Relaxed structures: amorphous SiO2/HfO2 with an oxide layer of 50% Mo and 50% Pa

Each slab has the added oxide between SiO2 below and HfO2 above. Learned potentials melted, quenched and relaxed it. DFT then relaxed only its middle, for up to 12 steps.

A slab (Hf24Mo4O118Pa4Si24), relaxed in r2SCAN:
174
Lattice="10.5 0 0 0 10.5 0 0 0 30" pbc="T T F"
O 2.867 2.865 5.227
O 5.545 3.432 5.194
O 0.218 3.483 5.189
O 0.972 0.906 5.325
O 7.656 1.917 5.262
O 0.403 8.743 5.382
O 8.999 10.304 5.382
O 10.279 6.094 5.5
O 8.203 4.44 5.598
Si 1.363 2.436 5.716
Si 7.058 3.302 5.81
Si 9.795 4.607 5.949
O 2.228 7.192 5.912
Si 0.024 10.211 5.904
Si 7.805 0.562 6.127
Si 4.264 2.882 6.073
Si 0.621 7.326 6.122
O 6.435 10.212 6.123
O 4.045 9.175 6.372
O 4.459 1.349 6.602
Si 3.308 7.849 6.921
Si 5.028 10.358 6.905
O 4.31 6.599 7.211
O 1.403 2.57 7.337
O 4.238 3.925 7.33
O 6.815 3.069 7.381
O 0.079 10.281 7.541
O 10.083 4.404 7.561
O 8.265 0.832 7.672
O 2.075 5.135 7.742
O 0.199 7.421 7.707
Si 3.682 5.298 7.964
Si 1.043 3.939 8.137
O 2.537 8.238 8.309
O 5.268 10.115 8.484
Si 9.358 0.05 8.593
Si 6.537 3.24 8.948
Si 1.139 7.769 8.979
O 8.639 9.161 9.021
O 6.569 4.843 9.242
O 5.106 2.573 9.38
O 3.919 5.603 9.54
O 1.174 3.56 9.678
O 9.928 0.884 9.858
O 7.605 2.562 9.949
O 1.234 6.489 9.982
O 0.648 8.933 10.021
Si 5.158 9.674 10.032
O 4.435 8.233 10.148
O 7.835 6.909 10.165
Si 7.949 8.511 10.332
Si 7.006 5.587 10.617
O 6.628 9.374 10.645
Si 4.327 6.707 10.677
O 4.449 0.419 10.809
Si 4.666 2.044 10.85
Si 1.746 3.375 11.17
O 3.272 2.817 11.254
Si 10.101 1.226 11.419
O 5.686 6.177 11.363
Si 0.044 8.857 11.534
Si 7.492 2.839 11.614
O 7.73 4.491 11.572
Si 1.618 6.358 11.572
O 8.944 8.737 11.586
O 0.784 2.246 11.832
O 3.164 6.738 11.788
O 5.901 2.404 11.857
O 1.454 4.781 11.934
O 8.719 1.78 12.012
O 0.225 10.367 12.215
O 0.705 7.563 12.26
O 7.499 3.03 13.713
O 8.582 6.525 13.722
O 1.909 6.251 14.182
O 4.809 9.898 14.473
O 2.039 9.161 14.61
O 2.699 1.547 14.746
O 7.393 8.752 14.801
Pa 0.922 0.608 14.859
O 10.171 8.686 14.948
O 8.877 0.979 15.003
Mo 8.658 7.56 15.048
O 0.267 2.83 15.119
Mo 7.67 2.208 15.226
Mo 1.411 7.54 15.188
O 5.152 3.922 15.572
O 4.978 7.279 15.582
O 6.07 1.463 15.656
O 10.373 6.458 15.914
Hf 4.051 2.237 16.119
Pa 5.511 9.432 16.082
Pa 0.394 4.322 16.442
O 8.238 3.46 16.474
Pa 5.574 5.666 16.462
O 7.751 6.688 16.462
O 2.498 3.59 16.637
O 2.424 7.194 16.592
O 1.169 0.311 16.778
O 3.984 0.393 17.025
O 7.546 10.253 17.096
O 6.215 8.19 18.01
O 4.482 2.699 18.121
O 0.08 3.251 18.159
O 6.693 5.155 18.286
O 1.451 5.383 18.294
O 4.108 5.518 18.306
O 9.181 5.38 18.385
O 1.26 8.669 18.362
O 3.794 8.72 18.407
Hf 2.474 10.364 18.43
O 9.205 1.496 18.506
O 6.873 1.82 18.498
O 8.905 8.831 18.562
Mo 8.002 0.141 18.741
Hf 8.091 3.494 18.691
Hf 2.728 3.702 18.739
Hf 7.907 7.027 18.656
Hf 2.553 7.099 18.731
O 2.1 1.827 18.825
Hf 5.315 1.878 19.825
Hf 5.213 8.694 19.831
Hf 0.31 1.941 19.895
Hf 0.073 5.292 19.93
Hf 10.481 8.784 19.944
O 6.495 10.409 19.856
Hf 5.395 5.267 19.982
O 1.103 0.009 20.056
O 4.004 0.131 20.158
O 6.569 3.583 20.173
O 1.193 7.019 20.239
O 6.505 7.003 20.167
O 1.343 3.704 20.333
O 9.244 3.529 20.371
O 4.025 3.609 20.384
O 3.93 7.039 20.367
O 9.171 7.013 20.357
O 9.108 10.457 20.404
O 5.092 1.805 22.026
O 10.343 1.806 22.027
O 5.095 5.307 22.028
O 10.345 5.307 22.029
O 5.095 8.805 22.028
O 10.344 8.806 22.027
O 2.566 1.804 22.222
O 7.816 1.803 22.221
O 2.565 5.302 22.223
O 7.817 5.303 22.223
O 2.567 8.801 22.223
O 7.816 8.803 22.223
Hf 3.679 0.053 22.51
Hf 8.93 0.053 22.51
Hf 3.68 3.552 22.511
Hf 8.931 3.552 22.511
Hf 3.681 7.053 22.512
Hf 8.93 7.054 22.511
Hf 1.094 1.801 23.611
Hf 6.343 1.801 23.611
Hf 1.094 5.301 23.613
Hf 6.345 5.301 23.613
Hf 1.095 8.8 23.613
Hf 6.344 8.801 23.611
O 2.24 0.051 24.033
O 5.048 0.057 23.984
O 7.489 0.051 24.034
O 10.298 0.055 23.984
O 2.24 3.551 24.037
O 5.048 3.555 23.983
O 7.49 3.551 24.035
O 10.298 3.555 23.985
O 2.239 7.049 24.036
O 5.047 7.056 23.986
O 7.489 7.051 24.035
O 10.298 7.057 23.987

A slab (Hf24Mo4O118Pa4Si24), relaxed in r2SCAN:
174
Lattice="10.5 0 0 0 10.5 0 0 0 30" pbc="T T F"
O 1.528 5.65 5.13
O 10.086 7.745 5.229
O 2.357 2.89 5.331
O 7.409 8.107 5.317
O 4.692 8.739 5.271
O 2.846 0.21 5.378
O 0.362 1.265 5.405
O 2.122 8.178 5.75
O 3.949 4.829 5.755
Si 0.961 7.053 5.811
O 8.904 10.155 5.799
Si 1.901 1.433 5.893
Si 2.369 4.428 5.885
O 8.444 2.309 6.03
O 6.804 4.389 6.043
Si 8.849 8.543 5.95
Si 3.306 9.261 5.977
Si 5.981 8.136 6.081
Si 9.491 1.085 6.25
Si 5.364 5.053 6.524
O 5.612 6.641 6.564
Si 8.04 3.655 6.854
O 9.398 4.539 7.106
O 1.598 4.3 7.34
O 0.579 6.617 7.328
O 6.166 9.104 7.389
O 1.927 1.31 7.526
O 8.875 8.168 7.524
O 3.611 9.394 7.577
O 9.86 1.13 7.838
Si 0.256 5.11 7.844
O 5.057 4.369 7.955
O 7.438 3.297 8.331
Si 4.966 9.235 8.467
Si 0.757 1.27 8.642
Si 6.097 3.827 9.08
Si 8.994 7.971 9.097
O 4.801 7.84 9.303
O 0.151 5.055 9.441
O 0.072 8.132 9.435
O 0.938 0.002 9.64
O 8.571 6.503 9.639
O 5.201 10.38 9.575
O 0.803 2.512 9.684
O 5.41 2.608 9.869
O 8.139 9.029 9.965
O 6.354 5.017 10.149
O 2.433 7.492 10.395
Si 9.564 5.567 10.545
Si 4.014 7.64 10.705
Si 0.92 7.774 10.733
O 3.047 3.027 10.942
Si 0.491 0.039 11.202
Si 1.506 2.664 11.163
Si 5.231 10.293 11.213
Si 4.574 2.647 11.257
O 9.401 0.292 11.415
O 4.396 6.255 11.399
O 8.87 4.53 11.502
O 0.015 6.617 11.493
Si 8.214 9.664 11.463
Si 5.684 5.295 11.596
O 4.349 8.97 11.604
O 0.837 9.037 11.799
O 6.742 10.204 11.774
O 4.62 1.145 11.852
O 1.339 1.198 11.903
O 0.8 3.696 12.144
O 5.202 3.843 12.166
O 6.615 6.152 12.598
O 8.695 8.621 12.622
O 1.887 6.779 13.345
O 8.131 2.535 13.5
Pa 9.578 3.641 13.465
Pa 10.182 7.767 13.852
O 8.738 5.9 14.061
Si 7.108 6.085 14.143
O 3.348 4.241 14.479
O 2.705 1.18 14.607
O 6.341 4.69 14.644
O 1.157 9.374 14.628
O 0.875 4.658 14.804
O 0.25 2.182 14.885
Mo 2.308 5.999 14.851
O 6.633 7.26 15.142
O 3.964 6.559 15.287
O 9.382 8.031 15.549
O 3.978 9.346 15.527
Mo 2.461 10.223 15.565
Mo 4.828 4.396 15.665
Pa 1.696 2.936 15.94
O 1.226 7 15.858
O 4.911 2.81 16.192
O 9.209 3.689 16.577
O 2.809 4.685 16.79
Pa 5.453 7.901 16.861
O 2.409 1.126 16.99
O 5.513 5.422 17.005
O 9.642 10.017 17.058
Hf 0.085 8.257 17.27
O 1.824 9.314 17.267
O 6.378 9.569 17.269
O 9.398 6.211 17.693
Mo 9.345 4.516 18.067
O 0.747 3.95 18.261
O 6.754 7.115 18.519
O 1.165 6.79 18.589
O 4.251 9.209 18.608
O 7.551 1.433 18.746
O 7.567 4.299 18.694
O 4.079 6.598 18.741
Hf 9.273 0.221 18.799
Hf 2.525 0.082 18.907
O 0.654 1.137 18.899
O 4.239 1.21 18.939
O 4.177 4.029 18.877
Hf 2.448 5.189 18.889
Hf 5.775 5.244 19.118
O 10.29 8.94 19.23
Hf 5.949 10.445 19.187
O 7.843 9.535 19.605
O 9.481 3.72 19.981
Hf 0.65 2.55 20.323
Hf 7.636 2.673 20.326
Hf 7.474 7.768 20.35
Hf 4.026 7.918 20.303
O 2.291 9.022 20.284
Hf 4.149 2.639 20.368
O 2.271 3.773 20.396
Hf 0.702 7.617 20.361
O 5.934 3.774 20.587
O 5.72 9.004 20.637
O 2.418 1.251 20.769
O 5.939 1.275 20.827
O 9.347 1.311 20.813
O 2.429 6.432 20.802
O 5.837 6.455 20.811
O 9.304 6.805 20.767
O 0.612 2.439 22.464
O 4.113 2.437 22.466
O 7.615 2.44 22.465
O 0.615 7.687 22.464
O 4.114 7.687 22.461
O 7.613 7.69 22.463
O 0.617 5.161 22.66
O 4.115 5.161 22.661
O 7.615 5.162 22.659
O 0.62 10.412 22.662
O 4.116 10.411 22.661
O 7.615 10.413 22.66
Hf 9.367 1.026 22.948
Hf 2.366 6.276 22.948
Hf 5.865 6.276 22.947
Hf 9.366 6.276 22.946
Hf 2.368 1.026 22.951
Hf 5.866 1.026 22.95
Hf 0.616 3.689 24.049
Hf 7.616 3.691 24.049
Hf 0.617 8.939 24.048
Hf 4.115 8.938 24.048
Hf 7.614 8.94 24.048
Hf 4.116 3.691 24.05
O 2.364 2.398 24.421
O 5.865 2.397 24.421
O 9.366 2.394 24.421
O 2.368 7.647 24.418
O 5.864 7.646 24.418
O 9.364 7.644 24.418
O 2.366 4.839 24.478
O 5.866 4.838 24.475
O 9.366 4.835 24.471
O 2.366 10.088 24.48
O 5.865 10.087 24.476
O 9.366 10.084 24.471

A slab (Hf24Mo4O118Pa4Si24), relaxed in r2SCAN:
174
Lattice="10.5 0 0 0 10.5 0 0 0 30" pbc="T T F"
O 2.196 9.582 5.088
O 3.457 1.497 5.228
O 4.907 9.695 5.247
O 2.229 6.995 5.373
O 3.56 4.339 5.471
O 10.252 8.343 5.604
Si 3.481 10.419 5.659
Si 1.383 8.343 5.807
O 7.583 8.795 5.859
Si 2.72 5.62 6.137
Si 3.714 2.834 6.157
Si 6.082 9.27 6.323
O 9.355 0.16 6.444
O 10.402 2.577 6.368
O 1.267 4.969 6.458
Si 9.071 9.065 6.515
O 5.261 2.635 6.678
O 6.335 0.138 7.139
Si 0.986 3.529 7.132
Si 9.438 1.567 7.224
O 5.471 8.047 7.187
O 2.467 2.821 7.254
O 3.37 10.364 7.299
O 7.912 2.169 7.377
O 3.667 6.087 7.384
O 1.453 8.596 7.413
Si 6.341 1.71 7.494
O 9.073 8.654 8.103
Si 4.519 7.212 8.196
Si 2.511 9.425 8.317
O 0.241 3.894 8.505
O 10.253 1.353 8.618
O 9.43 6.233 8.844
O 3.45 8.221 8.907
O 6.091 1.929 9.079
Si 8.793 7.654 9.313
O 4.899 6.372 9.469
O 7.242 7.253 9.461
O 1.668 10.147 9.458
O 6.644 4.583 9.615
Si 10.19 4.941 9.585
Si 0.659 0.846 9.88
Si 5.956 3.178 10.083
Si 6.317 6.104 10.083
O 4.343 3.388 10.194
O 1.753 2.004 10.309
O 9.159 4.045 10.469
O 0.958 5.349 10.539
O 9.218 8.392 10.687
O 10.131 0.322 11.04
Si 3.176 2.511 10.965
O 6.891 2.886 11.438
O 4.084 1.268 11.498
Si 8.95 9.778 11.565
O 7.441 10.316 11.576
O 6.143 6.33 11.66
Si 8.336 3.625 11.789
Si 1.701 4.982 11.945
O 2.632 3.638 12.015
O 2.64 6.241 12.364
O 8.125 5.012 12.622
O 4.307 8.615 12.628
Pa 5.427 0.259 12.836
O 9.25 2.736 12.788
O 0.55 4.694 13.035
Si 6.805 5.832 13.023
O 9.277 9.255 13.144
Mo 3.147 7.615 13.537
O 1.706 8.448 13.745
Si 10.372 3.413 13.769
O 5.764 4.877 13.751
O 3.275 0.521 13.905
O 7.172 7.14 13.924
O 5.047 2.248 14.221
O 0.953 2.309 14.201
O 6.452 10.06 14.189
Mo 8.649 8.131 14.479
O 9.808 6.885 14.835
Si 5.498 3.736 14.858
O 3.531 6.548 15.018
Pa 2.86 1.989 15.069
O 7.095 3.048 15.141
O 3.796 4.004 15.125
O 9.737 4.039 15.124
O 3.952 8.932 15.128
O 8.441 8.822 15.996
O 1.298 5.704 16.346
O 5.658 4.627 16.383
O 8.039 0.748 16.457
O 2.885 0.454 16.703
Mo 7.33 2.229 16.733
Pa 9.917 5.291 16.748
O 7.898 5.936 16.738
Pa 3.349 5.33 16.805
Mo 3.626 9.339 16.758
O 2.268 3.236 17.067
O 5.595 2.114 17.246
O 2.262 8.222 17.154
O 8.703 3.324 17.444
O 5.324 9.374 17.378
Si 6.483 5.614 17.465
O 5.237 6.665 17.616
O 2.897 6.336 18.716
O 10.434 6.784 18.738
O 6.644 4.551 18.753
O 0.277 1.626 18.946
O 0.18 4.214 18.905
O 3.685 1.573 19.036
O 3.82 4.106 18.955
O 7.286 6.943 18.981
O 7.318 1.884 19.062
Hf 2.01 2.767 19.113
Hf 5.642 8.268 19.075
O 3.594 9.109 19.127
O 0.136 9.305 19.055
O 7.351 9.459 19.057
Hf 1.786 8.036 19.22
Hf 5.366 2.734 19.288
Hf 9.171 2.76 19.374
Hf 8.935 8.133 19.424
Hf 0.275 0.217 20.53
Hf 3.67 0.156 20.526
Hf 0.126 5.509 20.509
Hf 3.553 5.458 20.483
O 5.242 6.637 20.477
Hf 7.238 0.299 20.558
Hf 7.024 5.568 20.557
O 1.966 1.336 20.751
O 5.459 1.323 20.751
O 9.03 1.324 20.825
O 8.914 6.642 20.838
O 1.771 6.669 20.81
O 1.918 4.059 20.855
O 8.838 4.109 20.867
O 5.496 9.328 20.907
O 5.468 4.08 20.987
O 1.899 9.317 20.96
O 8.94 9.33 21.032
O 0.165 5.215 22.641
O 3.664 5.214 22.643
O 7.167 5.216 22.642
O 0.165 10.463 22.623
O 3.662 10.462 22.623
O 7.164 10.463 22.625
O 0.167 2.692 22.832
O 3.669 2.69 22.832
O 7.168 2.692 22.833
O 0.165 7.937 22.824
O 3.666 7.938 22.826
O 7.166 7.937 22.825
Hf 1.918 3.806 23.128
Hf 5.417 3.806 23.129
Hf 8.917 3.808 23.128
Hf 1.916 9.055 23.108
Hf 5.417 9.054 23.108
Hf 8.917 9.053 23.108
Hf 0.167 1.217 24.211
Hf 3.667 1.216 24.211
Hf 7.168 1.217 24.212
Hf 0.166 6.473 24.221
Hf 3.666 6.474 24.222
Hf 7.166 6.474 24.222
O 1.918 2.367 24.648
O 8.917 2.366 24.65
O 1.914 5.182 24.597
O 5.416 5.182 24.596
O 8.915 5.182 24.597
O 1.915 7.623 24.641
O 5.416 7.624 24.643
O 8.916 7.623 24.643
O 1.917 10.429 24.576
O 5.415 10.428 24.575
O 8.919 10.427 24.576
O 5.419 2.366 24.65

A slab (Hf24Mo4O118Pa4Si24), relaxed in r2SCAN:
174
Lattice="10.5 0 0 0 10.5 0 0 0 30" pbc="T T F"
O 2.8 1.732 5.003
O 3.78 4.45 5.096
O 2.109 9.531 5.236
O 5.702 6.305 5.351
O 2.849 6.98 5.428
Si 4.111 5.93 5.747
Si 3.501 2.99 5.786
O 8.087 7.658 5.822
Si 2.239 0.499 5.934
O 0.204 7.961 6.134
Si 1.842 8.138 6.077
O 8.111 5.045 6.224
Si 7.133 6.383 6.224
O 4.866 2.257 6.276
O 9.102 10.183 6.339
O 0.777 1.049 6.361
O 8.94 2.442 6.649
Si 9.228 8.556 6.591
Si 9.775 1.052 6.948
O 2.535 3.349 7.05
O 3.264 0.193 7.215
Si 8.142 3.76 7.249
O 4.159 5.885 7.371
O 6.579 3.515 7.527
O 2.259 8.384 7.646
Si 5.511 2.351 7.75
O 6.653 6.576 7.766
O 4.837 8.443 7.78
Si 3.508 9.333 8.109
Si 5.133 6.892 8.214
O 8.918 8.432 8.182
O 6.283 1.079 8.396
O 9.939 0.973 8.568
Si 2.794 3.078 8.619
O 4.367 2.756 8.819
O 8.663 4.085 8.76
O 1.805 1.899 8.994
O 3.265 9.741 9.64
Si 0.449 1.494 9.74
O 2.457 4.239 9.738
O 4.737 6.855 9.707
Si 8.655 8.496 9.765
Si 6.923 0.724 9.886
O 7.867 9.909 9.919
Si 8.697 3.361 10.214
O 7.644 2.112 10.338
O 1.206 6.431 10.322
O 10.171 2.706 10.482
O 7.929 7.205 10.471
O 10.079 8.558 10.512
O 1.032 0.409 10.793
O 5.809 0.288 10.987
Si 2.143 5.25 10.963
Si 2.367 10.012 10.977
O 8.392 4.578 11.226
Si 4.803 6.715 11.286
Si 0.653 7.639 11.265
O 6.059 5.767 11.543
O 3.471 5.917 11.631
Si 7.658 5.992 11.565
O 1.904 8.608 11.61
O 4.822 8.266 11.852
O 3.473 0.064 12.024
Si 4.973 9.925 12.05
O 1.411 4.77 12.348
O 0.138 7.002 12.651
O 7.958 6.339 13.102
Si 1.021 5.9 13.495
O 5.485 9.911 13.577
O 5.195 6.641 14.126
O 2.308 6.752 14.073
O 1.898 2.152 14.309
O 7.375 1.644 14.493
Pa 3.843 8.064 14.543
O 6.824 4.261 14.749
O 0.251 5.314 14.76
O 2.675 9.945 14.765
O 4.527 1.548 15.031
Pa 7.229 6.338 15.078
O 8.611 7.877 15.058
Hf 6.272 0.136 15.345
Mo 2.819 1.184 15.328
O 9.693 2.987 15.251
Mo 7.984 2.999 15.491
O 5.809 8.514 15.748
O 7.998 10.124 16.209
O 2.684 4.353 16.361
O 8.541 5.036 16.396
Si 8.841 8.769 16.417
O 3.355 8.296 16.702
O 10.414 9.043 16.684
Pa 0.123 4.734 16.825
O 5.123 5.968 16.935
O 5.347 0.219 17.088
O 2.232 1.452 17.054
O 7.748 2.361 17.126
O 1.104 6.434 17.231
O 4.917 2.999 17.431
Mo 4.082 4.551 17.379
O 8.124 7.77 17.526
Hf 1.29 8.346 17.898
Pa 5.193 8.435 17.868
O 10.358 2.801 18.119
Hf 5.249 1.364 18.821
Hf 1.338 1.559 18.968
O 3.391 4.694 19.004
O 9.851 5.433 18.967
O 3.081 7.373 19.049
O 1.89 9.986 19.023
O 7.07 0.278 19.086
Hf 8.534 1.83 19.071
O 4.447 9.883 19.124
O 10.07 0.509 19.266
O 10.406 8.081 19.317
O 6.678 2.667 19.418
O 6.914 5.533 19.357
Hf 8.374 6.963 19.456
O 6.456 8.126 19.504
O 3.36 1.748 19.703
O 1.323 3.204 20.369
O 8.832 3.21 20.549
Hf 6.93 4.188 20.73
Hf 10.324 4.575 20.7
Hf 10.299 9.597 20.736
Mo 3.127 7.217 20.819
Hf 6.885 9.739 20.805
Hf 3.214 10.239 20.752
Hf 3.275 3.908 20.905
O 8.527 8.471 20.886
O 5.083 3.403 21.15
O 1.691 5.733 21.23
O 4.382 5.872 21.212
O 1.788 8.444 21.199
O 4.39 8.416 21.154
O 5.129 0.486 21.254
O 8.492 0.469 21.269
O 1.398 0.58 21.27
O 8.607 5.737 21.285
O 3.235 4.576 22.912
O 6.735 4.575 22.914
O 10.235 4.577 22.916
O 3.236 9.825 22.913
O 6.735 9.825 22.913
O 10.234 9.826 22.912
O 3.235 1.852 23.108
O 6.736 1.853 23.11
O 10.235 1.853 23.109
O 3.235 7.103 23.11
O 6.737 7.102 23.11
O 10.236 7.104 23.106
Hf 1.484 0.74 23.395
Hf 4.985 0.739 23.397
Hf 8.484 0.741 23.397
Hf 1.485 5.99 23.398
Hf 4.985 5.99 23.398
Hf 8.486 5.99 23.397
Hf 3.235 3.326 24.496
Hf 6.735 3.327 24.498
Hf 10.236 3.326 24.498
Hf 3.236 8.576 24.497
Hf 6.737 8.575 24.497
Hf 10.236 8.575 24.495
O 1.484 2.179 24.92
O 4.985 2.18 24.921
O 8.486 2.181 24.922
O 1.488 4.62 24.87
O 4.981 4.621 24.87
O 8.482 4.622 24.872
O 1.484 7.43 24.922
O 4.986 7.43 24.922
O 8.488 7.429 24.922
O 1.484 9.87 24.868
O 4.985 9.87 24.87
O 8.484 9.87 24.87

A slab (Hf24Mo4O118Pa4Si24), relaxed in r2SCAN:
174
Lattice="10.5 0 0 0 10.5 0 0 0 31" pbc="T T F"
O 2.996 5.014 5.438
O 5.366 3.873 5.839
O 5.246 6.572 5.778
Si 4.455 5.193 6.141
O 0.257 4.085 6.402
O 7.318 8.254 6.373
Si 1.819 4.564 6.505
O 7.016 1.911 6.577
O 10.146 8.079 6.727
Si 5.887 7.631 6.863
O 3.101 0.407 6.959
O 2.465 3.141 7.027
Si 5.922 2.995 7.099
O 4.772 8.794 7.116
O 1.563 6.036 7.169
Si 8.675 8.676 7.211
O 8.685 10.321 7.26
O 2.119 8.527 7.545
Si 8.118 1.306 7.611
Si 0.922 7.451 7.608
Si 3.167 1.871 7.707
O 9.255 2.443 7.722
Si 3.418 9.474 7.692
O 4.248 5.209 7.799
O 4.739 2.2 7.855
Si 10.026 3.853 7.856
O 6.521 4.073 8.19
O 6.17 6.789 8.237
O 9.201 5.213 8.256
O 8.483 7.932 8.636
Si 5.619 5.339 8.709
O 7.323 1.287 9.026
O 0.644 3.569 9.009
O 0.328 7.123 9.101
O 2.486 1.594 9.162
Si 9.276 6.598 9.155
O 3.622 9.763 9.295
Si 1.801 2.892 9.921
O 2.957 4.001 10.103
O 5.296 5.242 10.264
O 7.948 3.407 10.447
Si 7.555 1.825 10.547
O 8.765 6.02 10.595
O 9.924 9.051 10.891
Si 3.588 10.179 10.851
Si 4.01 4.705 11.111
O 2.114 9.65 11.247
O 8.724 0.921 11.262
O 3.721 1.223 11.356
O 1.101 2.55 11.351
Si 8.376 4.651 11.384
O 6.251 1.709 11.452
O 3.313 6.024 11.727
O 4.807 9.485 11.702
Si 0.814 8.944 11.791
Si 9.142 10.028 11.97
Si 4.863 1.994 12.244
O 4.516 3.591 12.163
O 1.097 7.43 12.232
O 9.533 3.999 12.287
Si 0.527 3.489 12.538
O 7.234 5.091 12.48
O 1.377 4.805 12.74
Si 2.095 6.248 12.776
O 0.107 10.002 12.91
O 8.166 9.441 13.086
O 4.878 7.301 13.268
Mo 4.785 8.94 13.536
O 4.963 1.489 13.771
O 0.529 2.639 13.943
O 3.174 9.259 13.966
Mo 7.271 5.069 14.343
O 2.46 6.574 14.28
O 8.847 5.415 14.815
O 6.973 3.437 14.865
Pa 9.498 9.477 15.036
O 4.215 3.956 15.056
O 6.225 6.274 15.207
O 5.704 8.91 15.205
O 1.049 0.176 15.524
O 0.062 7.805 15.524
O 8.479 0.65 15.565
Mo 0.866 3.028 15.733
Pa 4.993 2.485 15.837
O 1.012 4.748 15.86
O 7.949 8.027 15.971
Si 6.342 7.699 16.116
Hf 1.883 6.73 16.163
O 4.086 0.468 16.276
O 2.36 2.333 16.271
O 2.646 8.604 16.607
Mo 2.444 10.345 16.585
O 10.073 2.562 16.825
O 3.399 5.825 17.078
O 9.59 9.609 17.325
O 6.752 2.57 17.511
O 5.851 7.403 17.575
Pa 8.457 1.113 17.711
Pa 9.194 7.502 17.829
O 4.277 3.366 17.906
O 0.764 6.759 17.867
O 6.929 10.39 18.034
O 7.915 6.054 18.196
O 1.991 0.246 18.25
Si 3.69 4.845 18.282
O 10.019 0.803 19.434
Hf 6.025 3.044 19.407
O 2.49 4.949 19.379
O 4.927 5.139 19.383
O 7.75 8.361 19.446
O 10.097 5.214 19.626
Hf 6.452 6.646 19.598
O 4.991 1.215 19.674
O 10.286 8.238 19.747
O 2.298 8.242 19.771
O 7.572 1.693 19.896
O 5.193 8.353 19.854
Hf 1.058 9.897 19.909
Hf 1.116 6.466 19.987
Hf 6.286 10.064 19.981
O 7.287 4.411 20.136
Hf 8.96 4.892 21.149
O 2.504 10.365 21.147
Hf 9.083 1.218 21.189
Hf 3.745 8.229 21.231
Hf 3.751 1.444 21.287
O 2.63 3.047 21.273
Hf 3.673 4.78 21.26
O 7.746 6.645 21.254
Hf 8.886 8.292 21.261
O 7.768 10.051 21.381
O 5.171 3.144 21.527
O 2.516 6.436 21.51
O 9.804 3.049 21.621
O 5.039 6.532 21.637
O 10.304 6.619 21.724
O 5.016 10.072 21.721
O 10.352 10.053 21.667
O 3.88 1.334 23.346
O 9.131 1.334 23.336
O 3.881 4.812 23.345
O 9.132 4.811 23.337
O 3.893 8.322 23.341
O 9.144 8.322 23.332
O 1.161 1.324 23.542
O 6.409 1.324 23.541
O 1.161 4.817 23.543
O 6.41 4.817 23.541
O 1.171 8.321 23.532
O 6.42 8.322 23.529
Hf 0.044 3.07 23.826
Hf 5.293 3.071 23.832
Hf 0.057 6.569 23.819
Hf 5.305 6.57 23.823
Hf 0.057 10.071 23.817
Hf 5.304 10.072 23.825
Hf 2.634 1.322 24.933
Hf 7.888 1.323 24.924
Hf 2.636 4.817 24.932
Hf 7.888 4.817 24.925
Hf 2.642 8.319 24.926
Hf 7.894 8.32 24.917
O 3.93 3.073 25.314
O 9.181 3.072 25.305
O 1.498 6.574 25.35
O 3.939 6.57 25.296
O 6.749 6.575 25.346
O 9.189 6.569 25.287
O 1.497 10.067 25.348
O 3.938 10.073 25.297
O 6.75 10.069 25.347
O 9.189 10.074 25.286
O 1.487 3.07 25.355
O 6.739 3.072 25.354
